Relaxed surfaces of CuCo2Te (P-3m1)

Miller indices refer to the conventional cell with roughly a = 4.0 Å, c = 9.8 Å. A slab's termination, or an adsorbate's site, needn't be the most stable one. Unless it was free, the lattice is the bulk crystal's, which may come from another functional.

A (0001) slab (4 Co, 2 Cu and 2 Te atoms, net moment 5.2 μB), relaxed in RPBE:
8
Lattice="4.0563 0 0 -2.0282 3.5129 0 0 0 20.4429" pbc="T T F"
Te 2.028 1.171 7.13
Co 0 2.342 8.206
Cu 0 0 9.003
Co 2.028 1.171 9.822
Co 0 2.342 10.621
Cu 0 0 11.44
Co 2.028 1.171 12.237
Te 0 2.342 13.313

A (0001) slab with H added as an adsorbate (12 Co, 6 Cu, 1 H and 6 Te atoms, net moment 14.1 μB), relaxed in RPBE with the first 12 atoms held:
25
Lattice="0 7.0257 0 -6.0845 3.5129 0 0 0 20.4429" pbc="T T F"
Te -2.028 1.171 5.88
Te -4.056 4.684 5.88
Te 0 4.684 5.88
Co -4.056 2.342 6.956
Co 0 2.342 6.956
Co -2.028 5.855 6.956
Cu 0 0 7.753
Cu -2.028 3.513 7.753
Cu -4.056 7.026 7.753
Co -2.028 1.171 8.572
Co -4.056 4.684 8.572
Co 0 4.684 8.572
Co -0.043 2.367 9.377
Co -1.985 5.879 9.377
Co -4.056 9.318 9.377
Cu -6.012 3.555 10.202
Cu -2.101 3.555 10.202
Cu -4.056 6.942 10.202
Co -2.028 1.171 10.94
Co 0 4.684 10.94
Co -4.056 4.684 11.316
Te -0.077 2.386 12.079
Te -1.951 5.899 12.079
Te -4.056 9.279 12.079
H -4.056 4.684 12.801

A (0001) slab with CO added as an adsorbate (1 C, 12 Co, 6 Cu, 1 O and 6 Te atoms, net moment 15.2 μB), relaxed in RPBE with the first 12 atoms held:
26
Lattice="0 7.0257 0 -6.0845 3.5129 0 0 0 20.4429" pbc="T T F"
Te -2.028 1.171 5.88
Te -4.056 4.684 5.88
Te 0 4.684 5.88
Co -4.056 2.342 6.956
Co 0 2.342 6.956
Co -2.028 5.855 6.956
Cu 0 0 7.753
Cu -2.028 3.513 7.753
Cu -4.056 7.026 7.753
Co -2.028 1.171 8.572
Co -4.056 4.684 8.572
Co 0 4.684 8.572
Co -0.12 2.41 9.365
Co -1.909 5.922 9.365
Co -4.057 9.227 9.367
Cu -5.848 3.647 10.282
Cu -2.266 3.647 10.281
Cu -4.057 6.75 10.282
Co -0.001 4.681 10.888
Co -2.029 8.194 10.888
Co -4.058 4.679 11.995
Te -0.163 2.432 12.057
Te -1.868 5.944 12.057
Te -4.057 9.172 12.06
C -4.059 4.668 13.732
O -4.06 4.656 14.898

A (0001) slab (12 Co, 6 Cu and 6 Te atoms, net moment 14.8 μB), relaxed in RPBE with the first 12 atoms held:
24
Lattice="0 7.0257 0 -6.0845 3.5129 0 0 0 20.4429" pbc="T T F"
Te -2.028 1.171 5.88
Te -4.056 4.684 5.88
Te 0 4.684 5.88
Co -4.056 2.342 6.956
Co 0 2.342 6.956
Co -2.028 5.855 6.956
Cu 0 0 7.753
Cu -2.028 3.513 7.753
Cu -4.056 7.026 7.753
Co -2.028 1.171 8.572
Co -4.056 4.684 8.572
Co 0 4.684 8.572
Co -4.057 2.345 9.376
Co -6.083 5.854 9.375
Co -2.031 5.854 9.375
Cu -2.027 3.512 10.187
Cu -4.057 7.029 10.187
Cu -0.003 7.025 10.187
Co -2.029 1.171 10.992
Co -4.058 4.684 10.985
Co -0.001 4.685 10.992
Te -4.057 2.344 12.07
Te -6.084 5.855 12.069
Te -2.032 5.854 12.069
